Relaxed structures from a DFT study of Fe on Ga's site at the As core of the 30° Shockley partial in GaAs (F-43m)

They can include metastable forms and reference structures, such as a clean host or a free molecule. Learned potentials proposed many of the starting structures, and made any amorphous part.

The defect in the dipole's cell (As288FeGa287, net moment 5 μB), relaxed in r2SCAN:
576
Lattice="21.4436 -19.6645 0.9696 20.3312 19.6645 -0.8532 0 0 16.0337" pbc="T T T"
As 12.495 9.411 -0.362
Ga 28.723 10.223 -0.285
As 17.194 6.131 -0.185
As 24.15 6.122 -0.152
Ga 19.515 6.941 -0.151
Ga 26.457 6.935 -0.204
As 19.488 9.394 -0.163
As 26.426 9.387 -0.208
Ga 14.83 10.217 -0.234
Ga 21.805 10.207 -0.157
As 14.857 12.677 -0.205
As 21.911 2.851 -0.072
Ga 17.256 3.68 -0.12
Ga 24.217 3.669 -0.098
As 21.806 12.661 -0.121
Ga 17.188 13.489 -0.131
Ga 24.115 13.477 -0.149
As 24.138 15.931 -0.074
Ga 15.208 0.408 0.05
Ga 22.024 0.399 0.045
As 17.253 15.944 -0.045
Ga 19.584 16.778 -0.018
Ga 26.861 -2.857 0.237
As 12.952 -0.443 0.163
Ga 12.985 -2.913 0.295
As 29.295 -6.934 0.401
As 31.644 -3.584 0.395
Ga 10.729 -6.304 0.475
Ga 31.624 -6.066 0.495
As 10.755 -3.892 0.481
As 8.392 -7.007 0.598
Ga 6.101 -2.902 0.719
Ga 34 -2.806 0.862
As 6.152 -0.429 0.856
Ga 3.911 0.445 0.97
As 41.227 -0.423 1.101
Ga 38.936 0.413 1.161
As 4.221 2.887 1.203
As 34.164 -0.365 1.28
Ga 6.583 3.686 1.266
As 6.638 6.144 1.368
Ga 34.489 3.748 1.507
As 34.526 6.19 1.537
As 11.399 2.791 1.641
Ga 8.982 6.933 1.553
Ga 11.329 10.256 1.616
As 32.19 2.995 1.676
As 13.684 6.125 1.717
Ga 29.908 6.995 1.673
As 29.891 9.435 1.696
As 9.625 -0.602 1.766
Ga 13.721 3.662 1.788
As 27.621 6.134 1.791
Ga 16.014 6.941 1.804
As 15.999 9.399 1.784
As 22.962 9.389 1.843
Ga 18.325 10.212 1.838
Ga 25.272 10.202 1.805
As 25.265 12.655 1.837
As 18.429 2.855 1.908
As 25.381 2.855 1.91
Ga 20.742 3.67 1.919
Ga 27.679 3.677 1.85
As 20.678 6.123 1.861
Ga 22.992 6.936 1.853
As 18.34 12.668 1.875
Ga 20.659 13.487 1.894
As 23.218 -0.42 2.048
As 30.043 -0.408 1.955
Ga 25.519 0.402 2.009
As 20.71 15.943 1.978
Ga 23.026 16.774 1.96
As 16.273 -0.416 2.113
Fe 11.781 0.422 2.087
Ga 18.571 0.407 2.069
As 18.731 -16.788 2.21
Ga 21.042 -15.957 2.176
As 21.043 -3.685 2.191
Ga 16.407 -2.868 2.217
Ga 23.355 -2.871 2.192
As 21.107 -13.502 2.252
Ga 16.498 -12.669 2.313
Ga 23.427 -12.683 2.261
As 16.502 -10.219 2.337
As 23.45 -10.227 2.29
Ga 18.811 -9.405 2.292
Ga 25.775 -9.413 2.332
As 18.789 -6.953 2.275
As 25.768 -6.956 2.306
Ga 21.101 -6.138 2.258
As 14.114 -3.701 2.315
As 28.052 -3.678 2.285
Ga 30.373 -2.82 2.321
Ga 14.156 -6.156 2.355
Ga 28.093 -6.134 2.378
Ga 9.557 -3 2.413
Ga 32.17 0.655 2.377
As 30.449 -10.255 2.483
Ga 11.876 -9.441 2.469
As 11.862 -6.998 2.499
As 32.794 -6.933 2.535
Ga 7.237 -6.199 2.617
As 7.251 -3.752 2.672
Ga 35.136 -6.149 2.757
As 35.191 -3.691 2.844
Ga 7.502 0.403 2.75
Ga 37.547 -2.889 2.938
As 2.837 -0.425 2.976
Ga 0.552 0.421 3.037
As 37.792 -0.435 3.148
Ga 35.508 0.367 3.245
As 7.795 2.821 3.256
As 35.617 2.857 3.461
Ga 10.174 3.578 3.59
As 10.165 6.069 3.589
Ga 33.379 6.989 3.562
As 12.494 9.405 3.647
Ga 31.083 3.847 3.69
As 31.05 6.261 3.681
Ga 12.492 6.93 3.696
Ga 28.736 10.222 3.72
As 14.915 2.844 3.836
As 28.841 2.861 3.842
As 17.186 6.121 3.824
Ga 26.464 6.947 3.801
As 19.488 9.391 3.844
As 26.431 9.398 3.799
Ga 14.826 10.22 3.776
As 14.847 12.683 3.806
As 21.915 2.853 3.933
Ga 17.242 3.665 3.89
Ga 24.218 3.67 3.908
As 24.158 6.124 3.854
Ga 19.508 6.936 3.857
Ga 21.806 10.208 3.851
As 21.816 12.666 3.886
Ga 17.179 13.489 3.882
Ga 24.13 13.486 3.859
As 24.181 15.945 3.932
Ga 22.059 0.402 4.042
Ga 28.913 0.38 3.98
As 17.235 15.944 3.975
Ga 19.562 16.776 3.996
As 19.765 -0.418 4.063
As 26.627 -0.422 4.057
Ga 15.032 0.396 4.083
As 22.185 -16.782 4.174
Ga 17.578 -15.963 4.232
Ga 24.514 -15.951 4.185
As 17.577 -3.69 4.218
As 24.531 -3.692 4.22
Ga 19.878 -2.869 4.186
As 12.699 -0.452 4.179
As 17.64 -13.504 4.3
As 24.585 -13.497 4.269
Ga 19.95 -12.683 4.265
Ga 26.917 -12.684 4.331
As 19.965 -10.226 4.293
Ga 22.282 -9.41 4.29
As 15.328 -6.963 4.343
As 22.266 -6.956 4.271
Ga 17.631 -6.141 4.281
Ga 24.586 -6.144 4.295
Ga 12.947 -2.885 4.317
Ga 26.849 -2.866 4.253
As 13.049 -10.24 4.44
As 26.951 -10.223 4.351
Ga 15.349 -9.412 4.353
As 29.299 -6.932 4.408
As 31.66 -3.582 4.4
Ga 29.285 -9.405 4.459
Ga 10.671 -6.142 4.49
Ga 31.63 -6.065 4.5
As 10.638 -3.661 4.503
As 8.384 -6.993 4.606
Ga 6.168 -2.901 4.726
As 6.417 -0.438 4.82
Ga 34.041 -2.844 4.855
Ga 4.09 0.418 4.94
Ga 32.256 0.65 4.862
As 41.155 -0.424 5.13
Ga 38.867 0.416 5.204
As 4.25 2.874 5.202
As 34.38 -0.431 5.276
Ga 6.6 3.676 5.259
As 6.648 6.138 5.364
Ga 34.511 3.753 5.486
As 34.535 6.194 5.545
As 32.228 2.975 5.639
Ga 8.988 6.928 5.554
Ga 11.329 10.257 5.623
As 11.384 2.776 5.705
As 13.676 6.111 5.731
Ga 29.902 7.004 5.711
As 29.889 9.441 5.716
Ga 13.718 3.647 5.808
Ga 27.67 3.682 5.828
As 27.616 6.138 5.799
Ga 16.007 6.935 5.812
As 15.997 9.394 5.789
Ga 18.324 10.207 5.845
Ga 25.269 10.196 5.815
As 30.243 -0.351 5.949
As 18.434 2.856 5.912
As 25.374 2.855 5.919
Ga 20.746 3.669 5.925
As 20.68 6.122 5.867
Ga 22.992 6.933 5.858
As 22.959 9.386 5.851
As 25.257 12.646 5.851
As 18.343 12.664 5.879
Ga 20.663 13.486 5.898
Ga 18.589 0.407 6.038
Ga 25.482 0.402 6.047
As 20.718 15.943 5.976
Ga 23.033 16.781 5.953
As 16.297 -0.423 6.056
As 23.192 -0.423 6.075
As 18.716 -16.785 6.222
Ga 21.032 -15.954 6.189
As 21.04 -3.687 6.205
Ga 16.412 -2.874 6.212
Ga 23.351 -2.873 6.204
As 21.102 -13.499 6.262
Ga 16.504 -12.666 6.32
Ga 23.421 -12.676 6.271
As 16.504 -10.216 6.35
As 23.45 -10.22 6.298
Ga 18.812 -9.404 6.303
Ga 25.777 -9.406 6.343
As 18.788 -6.952 6.289
As 25.776 -6.947 6.314
Ga 21.099 -6.139 6.27
As 14.123 -3.716 6.296
As 28.075 -3.658 6.289
Ga 30.401 -2.783 6.319
Ga 11.643 0.373 6.27
Ga 11.876 -9.445 6.443
As 11.865 -7.003 6.439
Ga 14.162 -6.167 6.351
Ga 28.104 -6.12 6.384
As 30.452 -10.259 6.487
As 32.79 -6.932 6.546
Ga 7.228 -6.214 6.636
Ga 9.524 -3.007 6.628
As 7.226 -3.774 6.718
Ga 35.13 -6.147 6.777
As 35.176 -3.688 6.879
As 2.872 -0.416 6.916
Ga 7.355 0.433 6.949
Ga 37.527 -2.877 6.959
Ga 0.582 0.422 6.993
As 37.708 -0.417 7.203
As 9.523 -0.613 7.256
Ga 35.412 0.445 7.335
As 7.759 2.853 7.287
As 35.6 2.903 7.482
Ga 10.15 3.601 7.622
As 10.155 6.082 7.601
Ga 33.371 6.994 7.569
Ga 31.085 3.728 7.676
As 31.069 6.181 7.678
Ga 12.489 6.934 7.704
As 12.494 9.408 7.655
Ga 28.722 10.223 7.732
As 14.946 2.851 7.846
As 28.813 2.885 7.84
As 17.195 6.132 7.832
Ga 26.456 6.935 7.812
As 26.426 9.387 7.809
Ga 14.83 10.216 7.783
As 14.856 12.676 7.811
Ga 28.999 0.441 7.913
As 21.911 2.851 7.943
Ga 17.259 3.681 7.896
Ga 24.216 3.669 7.918
As 24.15 6.121 7.865
Ga 19.515 6.941 7.865
As 19.488 9.394 7.853
Ga 21.805 10.207 7.86
As 21.805 12.661 7.896
Ga 17.188 13.488 7.885
Ga 24.115 13.477 7.868
As 24.138 15.932 7.943
As 26.699 -0.409 8.033
As 17.252 15.944 7.972
Ga 19.583 16.778 7.999
As 19.722 -0.416 8.079
Ga 15.216 0.413 8.068
Ga 22.024 0.399 8.061
As 22.193 -16.783 8.173
Ga 17.579 -15.957 8.248
Ga 24.522 -15.954 8.182
As 17.562 -3.686 8.23
As 24.541 -3.684 8.226
Ga 19.866 -2.867 8.195
As 12.973 -0.458 8.17
As 17.638 -13.5 8.312
As 24.588 -13.499 8.268
Ga 19.949 -12.681 8.276
Ga 26.923 -12.694 8.332
As 19.969 -10.225 8.302
Ga 22.285 -9.408 8.3
As 22.272 -6.953 8.28
Ga 17.62 -6.14 8.291
Ga 24.592 -6.138 8.302
Ga 12.989 -2.919 8.311
Ga 26.861 -2.857 8.253
As 13.028 -10.221 8.449
As 26.952 -10.23 8.356
Ga 15.338 -9.413 8.364
As 15.314 -6.962 8.357
As 29.295 -6.935 8.417
As 31.644 -3.584 8.412
Ga 29.285 -9.41 8.465
Ga 10.73 -6.305 8.489
Ga 31.624 -6.066 8.511
As 10.758 -3.896 8.496
As 8.392 -7.008 8.614
Ga 6.101 -2.9 8.738
Ga 34 -2.806 8.878
As 6.142 -0.426 8.877
Ga 3.905 0.444 8.984
As 41.226 -0.423 9.118
Ga 38.936 0.412 9.178
As 4.221 2.886 9.22
As 34.164 -0.365 9.297
Ga 6.582 3.688 9.282
As 6.637 6.146 9.384
Ga 34.489 3.748 9.524
As 34.526 6.19 9.554
Ga 8.982 6.931 9.569
Ga 11.329 10.256 9.632
As 11.427 2.81 9.695
As 32.19 2.995 9.692
As 13.689 6.131 9.735
Ga 29.908 6.995 9.69
As 29.891 9.434 9.712
As 9.584 -0.622 9.782
Ga 13.743 3.675 9.81
As 27.621 6.134 9.808
Ga 16.017 6.946 9.821
As 16.001 9.402 9.801
Ga 25.271 10.201 9.822
As 18.432 2.857 9.925
As 25.381 2.855 9.927
Ga 20.745 3.671 9.936
Ga 27.678 3.678 9.867
As 20.679 6.123 9.878
Ga 22.992 6.936 9.87
As 22.961 9.389 9.86
Ga 18.326 10.213 9.855
As 18.34 12.67 9.892
As 25.263 12.652 9.853
Ga 20.66 13.488 9.911
As 30.043 -0.407 9.971
Ga 25.518 0.403 10.026
As 20.711 15.943 9.995
Ga 23.026 16.775 9.976
As 16.281 -0.415 10.128
As 23.217 -0.42 10.064
Ga 11.765 0.399 10.096
Ga 18.578 0.409 10.085
As 18.731 -16.788 10.226
Ga 21.042 -15.957 10.193
As 21.044 -3.685 10.208
Ga 16.41 -2.868 10.234
Ga 23.356 -2.87 10.209
As 21.106 -13.502 10.269
Ga 16.498 -12.669 10.331
Ga 23.426 -12.683 10.278
As 23.45 -10.227 10.306
Ga 18.811 -9.405 10.309
Ga 25.774 -9.413 10.348
As 18.79 -6.953 10.292
As 25.768 -6.956 10.322
Ga 21.101 -6.138 10.275
As 14.118 -3.704 10.329
As 28.052 -3.677 10.301
Ga 30.373 -2.82 10.337
As 16.502 -10.219 10.355
Ga 14.156 -6.158 10.373
Ga 28.093 -6.133 10.393
Ga 9.557 -3.01 10.427
Ga 32.171 0.655 10.395
As 30.45 -10.257 10.498
Ga 11.876 -9.442 10.486
As 11.862 -6.999 10.515
As 32.794 -6.933 10.551
Ga 7.234 -6.201 10.633
As 7.252 -3.757 10.688
Ga 35.136 -6.149 10.774
Ga 7.497 0.415 10.763
As 35.191 -3.691 10.86
Ga 37.547 -2.889 10.955
As 2.835 -0.424 10.994
Ga 0.551 0.421 11.054
As 37.792 -0.436 11.165
Ga 35.509 0.367 11.263
As 7.795 2.829 11.275
As 35.617 2.857 11.478
Ga 10.169 3.591 11.62
As 10.163 6.076 11.607
Ga 33.378 6.99 11.58
Ga 31.083 3.847 11.707
As 31.05 6.262 11.698
Ga 12.493 6.933 11.713
As 12.495 9.407 11.664
Ga 28.736 10.223 11.736
As 17.19 6.126 11.841
Ga 26.464 6.947 11.817
As 26.432 9.398 11.815
Ga 14.827 10.221 11.793
As 14.848 12.684 11.823
As 14.927 2.855 11.858
As 21.916 2.853 11.95
As 28.84 2.861 11.859
Ga 17.253 3.672 11.909
Ga 24.219 3.67 11.925
As 24.158 6.124 11.871
Ga 19.512 6.939 11.875
As 19.49 9.394 11.861
Ga 21.807 10.21 11.868
As 21.817 12.667 11.902
Ga 17.18 13.489 11.899
Ga 24.131 13.487 11.875
As 24.182 15.946 11.948
Ga 28.913 0.38 11.997
As 17.235 15.945 11.992
Ga 19.563 16.776 12.013
As 19.766 -0.417 12.081
As 26.627 -0.422 12.074
Ga 15.059 0.411 12.099
Ga 22.061 0.403 12.06
As 22.185 -16.782 12.19
Ga 17.578 -15.963 12.249
Ga 24.513 -15.951 12.201
As 17.578 -3.69 12.235
As 24.531 -3.691 12.237
Ga 19.88 -2.869 12.203
As 12.736 -0.431 12.216
As 17.64 -13.504 12.317
As 24.584 -13.496 12.285
Ga 19.95 -12.683 12.282
Ga 26.915 -12.682 12.347
As 19.966 -10.226 12.31
Ga 22.282 -9.41 12.307
As 22.266 -6.956 12.288
Ga 17.631 -6.142 12.298
Ga 24.587 -6.144 12.312
Ga 12.941 -2.881 12.321
Ga 26.849 -2.866 12.27
As 26.951 -10.221 12.366
Ga 15.348 -9.411 12.372
As 15.327 -6.961 12.362
As 29.298 -6.929 12.424
As 31.66 -3.582 12.416
As 13.049 -10.239 12.458
Ga 29.284 -9.402 12.473
Ga 10.671 -6.141 12.506
Ga 31.63 -6.064 12.516
As 10.638 -3.662 12.519
As 8.384 -6.994 12.622
Ga 6.17 -2.902 12.739
As 6.419 -0.438 12.834
Ga 34.041 -2.844 12.871
Ga 32.256 0.65 12.878
Ga 4.093 0.418 12.956
As 41.157 -0.424 13.148
Ga 38.868 0.416 13.222
As 4.249 2.875 13.218
As 34.38 -0.431 13.293
Ga 6.596 3.681 13.276
As 6.646 6.142 13.379
Ga 34.511 3.753 13.503
As 34.535 6.193 13.563
Ga 8.984 6.941 13.566
Ga 11.329 10.259 13.64
As 11.383 2.792 13.727
As 32.228 2.975 13.656
As 13.677 6.115 13.748
Ga 29.902 7.005 13.728
As 29.889 9.442 13.733
Ga 13.722 3.651 13.828
Ga 27.67 3.683 13.846
As 27.616 6.139 13.816
Ga 16.009 6.936 13.829
As 15.998 9.395 13.807
Ga 25.269 10.196 13.831
As 18.437 2.857 13.932
As 25.374 2.855 13.936
Ga 20.748 3.67 13.943
As 20.681 6.123 13.885
Ga 22.993 6.934 13.875
As 22.96 9.386 13.868
Ga 18.325 10.208 13.862
As 25.257 12.646 13.867
As 18.344 12.665 13.896
Ga 20.664 13.487 13.914
As 30.243 -0.35 13.965
As 20.719 15.943 13.993
Ga 23.035 16.781 13.969
As 16.301 -0.422 14.074
As 23.192 -0.423 14.092
Ga 18.593 0.409 14.059
Ga 25.482 0.402 14.065
As 18.717 -16.786 14.239
Ga 21.032 -15.955 14.205
As 21.04 -3.687 14.223
Ga 16.412 -2.873 14.228
Ga 23.351 -2.873 14.221
As 21.102 -13.499 14.279
Ga 16.504 -12.666 14.337
Ga 23.422 -12.676 14.288
As 23.451 -10.22 14.315
Ga 18.812 -9.404 14.32
As 18.788 -6.952 14.306
As 25.776 -6.947 14.331
Ga 21.1 -6.139 14.287
As 14.118 -3.705 14.307
As 28.076 -3.658 14.306
Ga 30.402 -2.783 14.336
Ga 11.627 0.391 14.286
As 16.504 -10.216 14.367
Ga 25.777 -9.405 14.359
Ga 14.159 -6.16 14.369
Ga 28.105 -6.119 14.401
As 30.45 -10.25 14.502
Ga 11.876 -9.443 14.461
As 11.864 -7.001 14.457
As 32.791 -6.93 14.562
Ga 9.523 -3.007 14.643
Ga 7.228 -6.215 14.651
As 7.226 -3.775 14.732
Ga 35.131 -6.146 14.794
As 35.176 -3.687 14.896
As 2.878 -0.416 14.934
Ga 37.527 -2.877 14.976
Ga 0.586 0.422 15.012
Ga 7.36 0.438 14.961
As 37.708 -0.417 15.221
As 9.523 -0.614 15.265
As 7.76 2.86 15.301
Ga 35.412 0.445 15.352
As 35.601 2.902 15.499
Ga 10.145 3.63 15.637
As 10.151 6.102 15.61
Ga 33.371 6.994 15.586
Ga 31.085 3.728 15.693
As 31.069 6.181 15.695
Ga 12.488 6.938 15.721
Ga 29 0.44 15.93
As 14.944 2.848 15.865
As 28.813 2.885 15.857
As 19.723 -0.416 16.099
As 26.7 -0.41 16.05
As 22.193 -16.782 16.19
Ga 24.521 -15.954 16.198
As 17.561 -3.686 16.246
As 24.541 -3.684 16.243
Ga 19.865 -2.867 16.212
Ga 17.579 -15.958 16.265
As 17.639 -13.5 16.329
As 24.589 -13.499 16.285
Ga 19.95 -12.681 16.293
Ga 26.923 -12.694 16.35
As 19.969 -10.225 16.319
Ga 22.285 -9.408 16.317
As 22.272 -6.953 16.297
Ga 17.62 -6.139 16.308
Ga 24.593 -6.138 16.319
As 26.952 -10.23 16.374
Ga 15.337 -9.411 16.38
As 15.312 -6.958 16.373
As 13.028 -10.22 16.465
Ga 29.284 -9.408 16.483
